Relaxed structures: P63/mmc V2AlC(0001) on Cmcm DyCl3(021)

16 cells of V2AlC(0001) on 3 of DyCl3(021), with [2-1-10] along [100]; the film is strained by +3.4% and −1.6% in the plane and −0.5% along its normal. The learned potential PET-MAD placed the film on the substrate, for up to three pairs of terminations. DFT then relaxed up to 6 Å on each side of the interface, with the rest of the substrate held and the rest of the film rigid, and the same atoms of each slab alone.

The interface (32 Al, 32 C, 72 Cl, 24 Dy and 64 V atoms), relaxed in r2SCAN+rVV10:
224
Lattice="-11.3307 0 0 -5.6654 -10.3164 0 0 0 46.08" pbc="T T F"
Cl -9.444 -2.287 7.013
Cl -5.667 -2.287 7.013
Cl -1.89 -2.287 7.013
Cl -13.219 -5.157 8.473
Cl -9.442 -5.157 8.473
Cl -5.665 -5.157 8.473
Dy -11.333 -3.163 8.742
Dy -7.556 -3.163 8.742
Dy -3.779 -3.163 8.742
Cl -15.107 -7.804 9.448
Cl -11.33 -7.804 9.448
Cl -7.553 -7.804 9.448
Cl -9.443 -2.008 10.247
Cl -5.666 -2.008 10.247
Cl -1.889 -2.008 10.247
Dy -13.219 -6.756 10.965
Dy -9.442 -6.756 10.965
Dy -5.665 -6.756 10.965
Cl -11.329 -4.725 11.144
Cl -7.552 -4.725 11.144
Cl -3.775 -4.725 11.144
Cl -13.22 -9.588 11.588
Cl -9.443 -9.588 11.588
Cl -5.666 -9.588 11.588
Cl -15.108 -7.281 12.928
Cl -11.331 -7.281 12.928
Cl -7.554 -7.281 12.928
Cl -11.331 -1.817 13.367
Cl -7.554 -1.817 13.367
Cl -3.777 -1.817 13.367
Dy -15.108 -10.123 13.536
Dy -11.331 -10.123 13.536
Dy -7.554 -10.123 13.536
Cl -13.219 -4.431 14.301
Cl -9.442 -4.431 14.301
Cl -5.665 -4.431 14.301
Cl -13.219 -9.062 15.058
Cl -9.442 -9.062 15.058
Cl -5.665 -9.062 15.058
Dy -11.331 -3.37 15.824
Dy -7.554 -3.37 15.824
Dy -3.777 -3.37 15.824
Cl -9.442 -1.36 15.993
Cl -5.665 -1.36 15.993
Cl -1.889 -1.36 15.993
Cl -11.331 -6.213 16.431
Cl -7.554 -6.213 16.431
Cl -3.777 -6.213 16.431
Cl -13.219 -3.907 17.768
Cl -9.442 -3.907 17.768
Cl -5.665 -3.907 17.768
Cl -15.108 -8.76 18.206
Cl -11.331 -8.76 18.206
Cl -7.554 -8.76 18.206
Dy -13.219 -6.75 18.376
Dy -9.442 -6.75 18.376
Dy -5.665 -6.75 18.376
Cl -11.331 -1.058 19.141
Cl -7.554 -1.058 19.141
Cl -3.777 -1.058 19.141
Cl -11.331 -5.689 19.898
Cl -7.554 -5.689 19.898
Cl -3.777 -5.689 19.898
Dy -15.108 -10.313 20.663
Dy -11.331 -10.313 20.663
Dy -7.554 -10.313 20.663
Cl -13.219 -8.303 20.832
Cl -9.442 -8.303 20.832
Cl -5.665 -8.303 20.832
Cl -9.46 -2.874 21.191
Cl -5.629 -2.874 21.183
Cl -1.871 -2.851 21.212
Cl -11.322 -0.599 22.605
Cl -7.551 -0.596 22.595
Cl -3.77 -0.605 22.599
Cl -13.199 -5.445 22.926
Cl -9.336 -5.4 23.101
Cl -5.715 -5.409 23.08
Dy -11.319 -3.434 23.14
Dy -7.536 -3.359 23.053
Dy -3.743 -3.438 23.129
Cl -15.122 -8.277 23.904
Cl -11.303 -8.273 23.889
Cl -7.588 -8.148 23.946
Cl -9.413 -2.493 24.738
Cl -5.661 -2.488 24.693
Cl -1.863 -2.453 24.733
Dy -13.211 -7.178 25.335
Dy -9.485 -7.119 25.436
Dy -5.619 -7.082 25.417
Cl -11.398 -5.19 25.618
Cl -3.653 -5.139 25.651
Cl -13.176 -10.138 26.307
Cl -9.909 -10.135 26.321
Cl -5.883 -9.557 26.324
Cl -7.387 -5.061 26.252
V -11.573 -5.93 28.022
V -15.895 -8.478 28.146
V -13.018 -8.478 28.133
V -10.148 -8.479 28.142
V -14.472 -5.929 28.051
V -13.006 -3.3 28.149
V -5.907 -0.694 28.059
V -7.274 -8.506 28.154
V -8.718 -5.94 28.159
V -5.966 -5.921 28.191
V -7.335 -3.366 28.171
V -10.162 -3.314 28.162
V -4.515 -3.338 28.171
V -8.744 -0.756 28.166
V -3.097 -0.769 28.18
V -11.578 -0.735 28.188
C -13.013 -6.765 29.146
C -14.427 -9.357 29.192
C -11.584 -9.361 29.187
C -8.741 -9.363 29.208
C -10.174 -6.779 29.195
C -4.516 -6.785 29.214
C -11.587 -4.21 29.151
C -8.758 -4.207 29.219
C -5.926 -4.201 29.24
C -3.085 -4.211 29.17
C -10.161 -1.632 29.215
C -7.33 -1.625 29.17
C -4.506 -1.626 29.193
C -1.666 -1.632 29.221
C -5.915 -9.366 29.298
C -7.336 -6.803 29.26
V -15.811 -10.234 30.341
V -12.988 -10.24 30.319
V -10.183 -10.236 30.327
V -7.348 -10.24 30.345
V -8.769 -7.658 30.336
V -14.403 -7.643 30.315
V -11.598 -7.648 30.307
V -12.998 -5.085 30.281
V -10.184 -5.082 30.309
V -4.494 -5.075 30.327
V -11.579 -2.503 30.335
V -8.749 -2.488 30.336
V -5.923 -2.461 30.307
V -3.083 -2.5 30.335
V -5.911 -7.651 30.373
V -7.342 -5.065 30.379
Al -15.833 -8.548 32.48
Al -13.001 -8.548 32.48
Al -10.168 -8.548 32.48
Al -7.335 -8.548 32.48
Al -14.417 -5.969 32.48
Al -11.584 -5.969 32.48
Al -8.752 -5.969 32.48
Al -5.919 -5.969 32.48
Al -13.001 -3.39 32.48
Al -10.168 -3.39 32.48
Al -7.335 -3.39 32.48
Al -4.503 -3.39 32.48
Al -11.584 -0.811 32.48
Al -8.751 -0.811 32.48
Al -5.919 -0.811 32.48
Al -3.086 -0.811 32.48
V -15.831 -10.246 34.622
V -12.998 -10.246 34.622
V -10.165 -10.246 34.622
V -7.333 -10.246 34.622
V -14.414 -7.667 34.622
V -11.582 -7.667 34.622
V -8.749 -7.667 34.622
V -5.916 -7.667 34.622
V -12.998 -5.088 34.622
V -10.165 -5.088 34.622
V -7.333 -5.088 34.622
V -4.5 -5.088 34.622
V -11.582 -2.509 34.622
V -8.749 -2.509 34.622
V -5.916 -2.509 34.622
V -3.083 -2.509 34.622
C -14.414 -9.384 35.743
C -11.582 -9.384 35.743
C -8.749 -9.384 35.743
C -5.916 -9.384 35.743
C -12.998 -6.804 35.743
C -10.165 -6.804 35.743
C -7.333 -6.804 35.743
C -4.5 -6.804 35.743
C -11.582 -4.225 35.743
C -8.749 -4.225 35.743
C -5.916 -4.225 35.743
C -3.084 -4.225 35.743
C -10.165 -1.646 35.743
C -7.333 -1.646 35.743
C -4.5 -1.646 35.743
C -1.667 -1.646 35.743
V -15.83 -8.519 36.855
V -12.997 -8.519 36.855
V -10.165 -8.519 36.855
V -7.332 -8.519 36.855
V -14.414 -5.94 36.855
V -11.581 -5.94 36.855
V -8.748 -5.94 36.855
V -5.916 -5.94 36.855
V -12.997 -3.361 36.855
V -10.165 -3.361 36.855
V -7.332 -3.361 36.855
V -4.499 -3.361 36.855
V -11.581 -0.782 36.855
V -8.748 -0.782 36.855
V -5.916 -0.782 36.855
V -3.083 -0.782 36.855
Al -15.827 -10.231 39.053
Al -12.995 -10.231 39.053
Al -10.162 -10.231 39.053
Al -7.329 -10.231 39.053
Al -14.411 -7.651 39.053
Al -11.578 -7.651 39.053
Al -8.746 -7.651 39.053
Al -5.913 -7.651 39.053
Al -12.995 -5.072 39.053
Al -10.162 -5.072 39.053
Al -7.329 -5.072 39.053
Al -4.497 -5.072 39.053
Al -11.578 -2.493 39.053
Al -8.746 -2.493 39.053
Al -5.913 -2.493 39.053
Al -3.08 -2.493 39.053

The strained slab of P63/mmc V2AlC(0001) alone (32 Al, 32 C and 64 V atoms), relaxed in r2SCAN+rVV10:
128
Lattice="-11.3307 0 0 -5.6654 -10.3164 0 0 0 24" pbc="T T F"
V -15.82 -8.503 6.543
V -12.988 -8.503 6.543
V -10.155 -8.503 6.543
V -7.322 -8.503 6.543
V -14.404 -5.923 6.543
V -11.571 -5.923 6.543
V -8.739 -5.923 6.543
V -5.906 -5.923 6.543
V -12.988 -3.344 6.543
V -10.155 -3.344 6.543
V -7.322 -3.344 6.543
V -4.49 -3.344 6.543
V -11.571 -0.765 6.543
V -8.739 -0.765 6.543
V -5.906 -0.765 6.543
V -3.073 -0.765 6.543
C -14.401 -9.376 7.574
C -11.569 -9.376 7.574
C -8.736 -9.376 7.574
C -5.903 -9.376 7.574
C -12.985 -6.797 7.574
C -10.152 -6.797 7.574
C -7.32 -6.797 7.574
C -4.487 -6.797 7.574
C -11.569 -4.218 7.574
C -8.736 -4.218 7.574
C -5.903 -4.218 7.574
C -3.071 -4.218 7.574
C -10.152 -1.639 7.574
C -7.32 -1.639 7.574
C -4.487 -1.639 7.574
C -1.654 -1.639 7.574
V -15.815 -10.241 8.72
V -12.982 -10.241 8.72
V -10.15 -10.241 8.72
V -7.317 -10.241 8.72
V -14.399 -7.662 8.72
V -11.566 -7.662 8.72
V -8.733 -7.662 8.72
V -5.901 -7.662 8.72
V -12.982 -5.083 8.72
V -10.15 -5.083 8.72
V -7.317 -5.083 8.72
V -4.484 -5.083 8.72
V -11.566 -2.504 8.72
V -8.733 -2.504 8.72
V -5.901 -2.504 8.72
V -3.068 -2.504 8.72
Al -15.816 -8.553 10.874
Al -12.983 -8.553 10.874
Al -10.151 -8.553 10.874
Al -7.318 -8.553 10.874
Al -14.4 -5.974 10.874
Al -11.567 -5.974 10.874
Al -8.734 -5.974 10.874
Al -5.902 -5.974 10.874
Al -12.983 -3.395 10.874
Al -10.151 -3.395 10.874
Al -7.318 -3.395 10.874
Al -4.485 -3.395 10.874
Al -11.567 -0.816 10.874
Al -8.734 -0.816 10.874
Al -5.902 -0.816 10.874
Al -3.069 -0.816 10.874
V -15.813 -10.251 13.016
V -12.981 -10.251 13.016
V -10.148 -10.251 13.016
V -7.316 -10.251 13.016
V -14.397 -7.672 13.016
V -11.565 -7.672 13.016
V -8.732 -7.672 13.016
V -5.899 -7.672 13.016
V -12.981 -5.093 13.016
V -10.148 -5.093 13.016
V -7.316 -5.093 13.016
V -4.483 -5.093 13.016
V -11.565 -2.513 13.016
V -8.732 -2.513 13.016
V -5.899 -2.513 13.016
V -3.066 -2.513 13.016
C -14.397 -9.388 14.137
C -11.565 -9.388 14.137
C -8.732 -9.388 14.137
C -5.899 -9.388 14.137
C -12.981 -6.809 14.137
C -10.148 -6.809 14.137
C -7.316 -6.809 14.137
C -4.483 -6.809 14.137
C -11.565 -4.23 14.137
C -8.732 -4.23 14.137
C -5.899 -4.23 14.137
C -3.066 -4.23 14.137
C -10.148 -1.651 14.137
C -7.316 -1.651 14.137
C -4.483 -1.651 14.137
C -1.65 -1.651 14.137
V -15.813 -8.524 15.249
V -12.98 -8.524 15.249
V -10.148 -8.524 15.249
V -7.315 -8.524 15.249
V -14.397 -5.945 15.249
V -11.564 -5.945 15.249
V -8.731 -5.945 15.249
V -5.899 -5.945 15.249
V -12.98 -3.366 15.249
V -10.148 -3.366 15.249
V -7.315 -3.366 15.249
V -4.482 -3.366 15.249
V -11.564 -0.787 15.249
V -8.731 -0.787 15.249
V -5.899 -0.787 15.249
V -3.066 -0.787 15.249
Al -15.81 -10.235 17.447
Al -12.977 -10.235 17.447
Al -10.145 -10.235 17.447
Al -7.312 -10.235 17.447
Al -14.394 -7.656 17.447
Al -11.561 -7.656 17.447
Al -8.729 -7.656 17.447
Al -5.896 -7.656 17.447
Al -12.977 -5.077 17.447
Al -10.145 -5.077 17.447
Al -7.312 -5.077 17.447
Al -4.479 -5.077 17.447
Al -11.561 -2.498 17.447
Al -8.729 -2.498 17.447
Al -5.896 -2.498 17.447
Al -3.063 -2.498 17.447

The interface (32 Al, 32 C, 72 Cl, 24 Dy and 64 V atoms), relaxed in r2SCAN+rVV10:
224
Lattice="-11.3307 0 0 -5.6654 -10.3164 0 0 0 46.08" pbc="T T F"
Cl -11.332 -0.643 6.502
Cl -7.555 -0.643 6.502
Cl -3.778 -0.643 6.502
Cl -13.218 -8.084 8.032
Cl -9.441 -8.084 8.032
Cl -5.664 -8.084 8.032
Dy -15.109 -10.017 8.149
Dy -11.332 -10.017 8.149
Dy -7.555 -10.017 8.149
Cl -9.444 -2.579 8.658
Cl -5.667 -2.579 8.658
Cl -1.89 -2.579 8.658
Cl -11.331 -0.286 10.065
Cl -7.554 -0.286 10.065
Cl -3.777 -0.286 10.065
Cl -13.218 -5.141 10.407
Cl -9.441 -5.141 10.407
Cl -5.665 -5.141 10.407
Dy -11.332 -3.13 10.623
Dy -7.555 -3.13 10.623
Dy -3.778 -3.13 10.623
Cl -15.108 -7.783 11.353
Cl -11.331 -7.783 11.353
Cl -7.554 -7.783 11.353
Cl -9.443 -2.104 12.164
Cl -5.666 -2.104 12.164
Cl -1.889 -2.104 12.164
Dy -13.219 -6.744 12.886
Dy -9.442 -6.744 12.886
Dy -5.665 -6.744 12.886
Cl -11.331 -4.734 13.055
Cl -7.554 -4.734 13.055
Cl -3.777 -4.734 13.055
Cl -13.219 -9.586 13.493
Cl -9.442 -9.586 13.493
Cl -5.665 -9.586 13.493
Cl -15.108 -7.281 14.83
Cl -11.331 -7.281 14.83
Cl -7.554 -7.281 14.83
Cl -11.331 -1.817 15.269
Cl -7.554 -1.817 15.269
Cl -3.777 -1.817 15.269
Dy -15.108 -10.123 15.438
Dy -11.331 -10.123 15.438
Dy -7.554 -10.123 15.438
Cl -13.219 -4.431 16.203
Cl -9.442 -4.431 16.203
Cl -5.665 -4.431 16.203
Cl -13.219 -9.062 16.96
Cl -9.442 -9.062 16.96
Cl -5.665 -9.062 16.96
Dy -11.331 -3.37 17.725
Dy -7.554 -3.37 17.725
Dy -3.777 -3.37 17.725
Cl -9.442 -1.36 17.895
Cl -5.665 -1.36 17.895
Cl -1.889 -1.36 17.895
Cl -11.331 -6.213 18.333
Cl -7.554 -6.213 18.333
Cl -3.777 -6.213 18.333
Cl -13.219 -3.907 19.67
Cl -9.442 -3.907 19.67
Cl -5.665 -3.907 19.67
Cl -15.108 -8.76 20.108
Cl -11.331 -8.76 20.108
Cl -7.554 -8.76 20.108
Dy -13.219 -6.75 20.277
Dy -9.442 -6.75 20.277
Dy -5.665 -6.75 20.277
Cl -11.325 -1.133 21.002
Cl -3.766 -1.203 21.123
Cl -7.566 -1.209 21.154
Cl -11.324 -5.689 21.788
Cl -7.551 -5.715 21.804
Cl -3.784 -5.704 21.801
Dy -7.55 -10.23 22.438
Dy -15.109 -10.234 22.459
Cl -13.173 -8.325 22.717
Dy -5.658 -0.168 22.684
Cl -9.493 -8.353 22.761
Cl -5.663 -8.281 22.788
Cl -5.673 -2.789 23.641
Cl -9.359 -3.519 24.115
Cl -11.36 -0.806 24.202
Cl -13.157 -3.845 24.332
Cl -3.501 -0.618 24.458
Cl -7.777 -0.452 24.51
Dy -3.8 -3.123 25.897
Dy -7.496 -2.935 25.859
Dy -11.25 -3.005 25.985
Cl -5.773 -4.912 26.093
Cl -14.223 -6.156 26.799
Cl -10.087 -5.403 26.779
Cl -5.664 -1.086 26.781
Cl -15.492 -10.275 26.882
Cl -7.273 -10.287 26.881
V -5.719 -9.535 28.599
V -9.989 -6.957 28.647
V -12.834 -6.95 28.646
V -8.598 -4.358 28.59
V -5.738 -4.378 28.565
V -2.88 -4.418 28.599
V -9.933 -1.796 28.584
V -1.505 -1.826 28.562
V -14.205 -9.576 28.703
V -11.387 -9.59 28.67
V -8.559 -9.546 28.684
V -7.131 -6.977 28.672
V -4.273 -6.948 28.67
V -11.377 -4.384 28.654
V -7.072 -1.809 28.67
V -4.357 -1.828 28.673
C -15.619 -8.66 29.713
C -12.794 -8.667 29.707
C -9.986 -8.676 29.712
C -7.149 -8.668 29.718
C -11.39 -6.096 29.712
C -8.567 -6.088 29.69
C -5.721 -6.079 29.679
C -12.807 -3.515 29.684
C -9.977 -3.509 29.706
C -7.142 -3.528 29.694
C -4.312 -3.537 29.699
C -11.391 -0.939 29.654
C -8.539 -0.944 29.724
C -2.896 -0.948 29.698
C -14.216 -6.094 29.772
C -5.718 -0.929 29.807
V -11.384 -7.805 30.83
V -8.569 -7.803 30.836
V -5.727 -7.822 30.819
V -12.799 -5.216 30.836
V -7.144 -5.223 30.816
V -4.327 -5.221 30.839
V -2.884 -2.653 30.819
V -11.397 -2.629 30.796
V -8.564 -2.649 30.823
V -9.989 -0.069 30.831
V -1.459 -0.071 30.821
V -14.209 -7.815 30.853
V -9.965 -5.231 30.852
V -5.723 -2.672 30.862
V -7.145 -0.064 30.867
V -4.289 -0.063 30.855
Al -14.224 -9.491 32.983
Al -11.391 -9.491 32.983
Al -8.559 -9.491 32.983
Al -5.726 -9.491 32.983
Al -12.807 -6.912 32.983
Al -9.975 -6.912 32.983
Al -7.142 -6.912 32.983
Al -4.309 -6.912 32.983
Al -11.391 -4.333 32.983
Al -8.559 -4.333 32.983
Al -5.726 -4.333 32.983
Al -2.893 -4.333 32.983
Al -9.975 -1.754 32.983
Al -7.142 -1.754 32.983
Al -4.309 -1.754 32.983
Al -1.477 -1.754 32.983
V -14.221 -7.793 35.124
V -11.389 -7.793 35.124
V -8.556 -7.793 35.124
V -5.723 -7.793 35.124
V -12.805 -5.214 35.124
V -9.972 -5.214 35.124
V -7.14 -5.214 35.124
V -4.307 -5.214 35.124
V -11.389 -2.635 35.124
V -8.556 -2.635 35.124
V -5.723 -2.635 35.124
V -2.89 -2.635 35.124
V -9.972 -0.056 35.124
V -7.14 -0.056 35.124
V -4.307 -0.056 35.124
V -1.474 -0.056 35.124
C -15.638 -8.656 36.245
C -12.805 -8.656 36.245
C -9.972 -8.656 36.245
C -7.14 -8.656 36.245
C -14.221 -6.077 36.245
C -11.389 -6.077 36.245
C -8.556 -6.077 36.245
C -5.723 -6.077 36.245
C -12.805 -3.497 36.245
C -9.972 -3.497 36.245
C -7.14 -3.497 36.245
C -4.307 -3.497 36.245
C -11.389 -0.918 36.245
C -8.556 -0.918 36.245
C -5.723 -0.918 36.245
C -2.891 -0.918 36.245
V -14.221 -9.52 37.357
V -11.388 -9.52 37.357
V -8.555 -9.52 37.357
V -5.723 -9.52 37.357
V -12.804 -6.941 37.357
V -9.972 -6.941 37.357
V -7.139 -6.941 37.357
V -4.306 -6.941 37.357
V -11.388 -4.362 37.357
V -8.555 -4.362 37.357
V -5.723 -4.362 37.357
V -2.89 -4.362 37.357
V -9.972 -1.783 37.357
V -7.139 -1.783 37.357
V -4.306 -1.783 37.357
V -1.474 -1.783 37.357
Al -14.218 -7.809 39.555
Al -11.385 -7.809 39.555
Al -8.553 -7.809 39.555
Al -5.72 -7.809 39.555
Al -12.802 -5.23 39.555
Al -9.969 -5.23 39.555
Al -7.136 -5.23 39.555
Al -4.303 -5.23 39.555
Al -11.385 -2.65 39.555
Al -8.553 -2.65 39.555
Al -5.72 -2.65 39.555
Al -2.887 -2.65 39.555
Al -9.969 -0.071 39.555
Al -7.136 -0.071 39.555
Al -4.303 -0.071 39.555
Al -1.471 -0.071 39.555

The interface (32 Al, 32 C, 72 Cl, 24 Dy and 64 V atoms), relaxed in r2SCAN+rVV10:
224
Lattice="-11.3307 0 0 -5.6654 -10.3164 0 0 0 46.08" pbc="T T F"
Cl -11.332 -0.643 6.529
Cl -7.555 -0.643 6.529
Cl -3.778 -0.643 6.529
Cl -13.218 -8.084 8.059
Cl -9.441 -8.084 8.059
Cl -5.664 -8.084 8.059
Dy -15.109 -10.017 8.176
Dy -11.332 -10.017 8.176
Dy -7.555 -10.017 8.176
Cl -9.444 -2.579 8.685
Cl -5.667 -2.579 8.685
Cl -1.89 -2.579 8.685
Cl -11.331 -0.286 10.093
Cl -7.554 -0.286 10.093
Cl -3.777 -0.286 10.093
Cl -13.218 -5.141 10.434
Cl -9.441 -5.141 10.434
Cl -5.665 -5.141 10.434
Dy -11.332 -3.13 10.65
Dy -7.555 -3.13 10.65
Dy -3.778 -3.13 10.65
Cl -15.108 -7.783 11.38
Cl -11.331 -7.783 11.38
Cl -7.554 -7.783 11.38
Cl -9.443 -2.104 12.191
Cl -5.666 -2.104 12.191
Cl -1.889 -2.104 12.191
Dy -13.219 -6.744 12.913
Dy -9.442 -6.744 12.913
Dy -5.665 -6.744 12.913
Cl -11.331 -4.734 13.082
Cl -7.554 -4.734 13.082
Cl -3.777 -4.734 13.082
Cl -13.219 -9.586 13.521
Cl -9.442 -9.586 13.521
Cl -5.665 -9.586 13.521
Cl -15.108 -7.281 14.858
Cl -11.331 -7.281 14.858
Cl -7.554 -7.281 14.858
Cl -11.331 -1.817 15.296
Cl -7.554 -1.817 15.296
Cl -3.777 -1.817 15.296
Dy -15.108 -10.123 15.465
Dy -11.331 -10.123 15.465
Dy -7.554 -10.123 15.465
Cl -13.219 -4.431 16.23
Cl -9.442 -4.431 16.23
Cl -5.665 -4.431 16.23
Cl -13.219 -9.062 16.988
Cl -9.442 -9.062 16.988
Cl -5.665 -9.062 16.988
Dy -11.331 -3.37 17.753
Dy -7.554 -3.37 17.753
Dy -3.777 -3.37 17.753
Cl -9.442 -1.36 17.922
Cl -5.665 -1.36 17.922
Cl -1.889 -1.36 17.922
Cl -11.331 -6.213 18.36
Cl -7.554 -6.213 18.36
Cl -3.777 -6.213 18.36
Cl -13.219 -3.907 19.697
Cl -9.442 -3.907 19.697
Cl -5.665 -3.907 19.697
Cl -15.108 -8.76 20.136
Cl -11.331 -8.76 20.136
Cl -7.554 -8.76 20.136
Dy -13.219 -6.75 20.305
Dy -9.442 -6.75 20.305
Dy -5.665 -6.75 20.305
Cl -11.302 -1.077 20.974
Cl -7.551 -1.078 21.031
Cl -3.806 -1.075 20.975
Cl -7.553 -5.708 21.82
Cl -11.332 -5.677 21.88
Cl -3.777 -5.68 21.881
Dy -1.889 -0.003 22.482
Dy -9.451 -0.076 22.579
Dy -5.654 -0.073 22.583
Cl -9.46 -8.314 22.73
Cl -5.646 -8.319 22.734
Cl -13.219 -8.39 22.769
Cl -1.895 -2.99 22.93
Cl -9.351 -2.911 23.135
Cl -5.748 -2.911 23.142
Cl -11.411 -0.609 24.384
Cl -3.695 -0.595 24.388
Cl -7.554 -0.618 24.611
Dy -11.335 -3.863 24.653
Dy -3.77 -3.878 24.663
Cl -13.211 -5.73 24.896
Cl -9.321 -5.512 25.104
Cl -5.79 -5.519 25.103
Dy -7.552 -3.459 25.34
Cl -1.889 -2.702 26.284
Cl -9.925 -2.488 26.433
Cl -5.181 -2.487 26.431
Al -7.555 -3.142 28.62
Al -13.22 -8.02 28.744
Al -7.557 -8.021 28.731
Al -11.781 -5.507 28.703
Al -3.335 -5.504 28.704
Al -3.314 -0.15 28.723
Al -0.467 -0.152 28.726
Al -8.962 -0.14 28.708
Al -6.145 -0.137 28.709
Al -10.382 -8.016 28.752
Al -4.727 -8.018 28.753
Al -8.992 -5.522 28.757
Al -6.127 -5.522 28.752
Al -10.361 -2.979 28.791
Al -4.747 -2.972 28.791
Al -1.889 -2.93 28.771
V -11.809 -3.781 30.831
V -8.969 -3.791 30.825
V -6.133 -3.791 30.826
V -3.293 -3.779 30.83
V -10.379 -1.168 30.797
V -7.549 -1.192 30.778
V -4.72 -1.166 30.799
V -1.884 -1.164 30.815
V -14.63 -8.895 30.885
V -11.8 -8.894 30.884
V -8.963 -8.893 30.886
V -6.136 -8.892 30.885
V -4.713 -6.351 30.89
V -13.218 -6.339 30.868
V -10.394 -6.35 30.892
V -7.553 -6.348 30.879
C -8.968 -2.057 31.913
C -6.136 -2.057 31.914
C -11.8 -2.048 31.923
C -3.304 -2.048 31.924
C -16.047 -9.794 31.965
C -13.217 -9.804 31.953
C -10.386 -9.793 31.966
C -7.551 -9.792 31.972
C -14.631 -7.204 32.002
C -11.808 -7.203 32.003
C -8.97 -7.2 32.005
C -6.137 -7.2 32.005
C -13.219 -4.627 31.971
C -10.388 -4.629 31.97
C -7.553 -4.633 31.97
C -4.718 -4.629 31.969
V -13.22 -8.081 33.098
V -10.388 -8.081 33.103
V -7.554 -8.077 33.104
V -4.721 -8.081 33.103
V -11.805 -5.488 33.095
V -8.972 -5.487 33.097
V -6.137 -5.488 33.097
V -3.304 -5.488 33.094
V -10.386 -2.912 33.055
V -7.553 -2.913 33.052
V -4.721 -2.912 33.055
V -1.888 -2.911 33.06
V -8.965 -0.36 33.06
V -6.14 -0.359 33.059
V -3.305 -0.353 33.068
V -0.467 -0.354 33.068
Al -14.634 -8.975 35.214
Al -11.802 -8.975 35.214
Al -8.969 -8.975 35.214
Al -6.136 -8.975 35.214
Al -13.218 -6.396 35.214
Al -10.385 -6.396 35.214
Al -7.553 -6.396 35.214
Al -4.72 -6.396 35.214
Al -11.802 -3.817 35.214
Al -8.969 -3.817 35.214
Al -6.136 -3.817 35.214
Al -3.304 -3.817 35.214
Al -10.385 -1.237 35.214
Al -7.553 -1.237 35.214
Al -4.72 -1.237 35.214
Al -1.887 -1.237 35.214
V -13.217 -8.088 37.364
V -10.385 -8.088 37.364
V -7.552 -8.088 37.364
V -4.719 -8.088 37.364
V -11.801 -5.509 37.364
V -8.968 -5.509 37.364
V -6.136 -5.509 37.364
V -3.303 -5.509 37.364
V -10.385 -2.93 37.364
V -7.552 -2.93 37.364
V -4.719 -2.93 37.364
V -1.887 -2.93 37.364
V -8.968 -0.351 37.364
V -6.136 -0.351 37.364
V -3.303 -0.351 37.364
V -0.47 -0.351 37.364
C -16.052 -9.805 38.484
C -13.22 -9.805 38.484
C -10.387 -9.805 38.484
C -7.554 -9.805 38.484
C -14.636 -7.226 38.484
C -11.803 -7.226 38.484
C -8.971 -7.226 38.484
C -6.138 -7.226 38.484
C -13.22 -4.647 38.484
C -10.387 -4.647 38.484
C -7.554 -4.647 38.484
C -4.721 -4.647 38.484
C -11.803 -2.068 38.484
C -8.971 -2.068 38.484
C -6.138 -2.068 38.484
C -3.305 -2.068 38.484
V -14.637 -8.94 39.535
V -11.805 -8.94 39.535
V -8.972 -8.94 39.535
V -6.139 -8.94 39.535
V -13.221 -6.361 39.535
V -10.388 -6.361 39.535
V -7.556 -6.361 39.535
V -4.723 -6.361 39.535
V -11.805 -3.782 39.535
V -8.972 -3.782 39.535
V -6.139 -3.782 39.535
V -3.307 -3.782 39.535
V -10.388 -1.203 39.535
V -7.556 -1.203 39.535
V -4.723 -1.203 39.535
V -1.89 -1.203 39.535
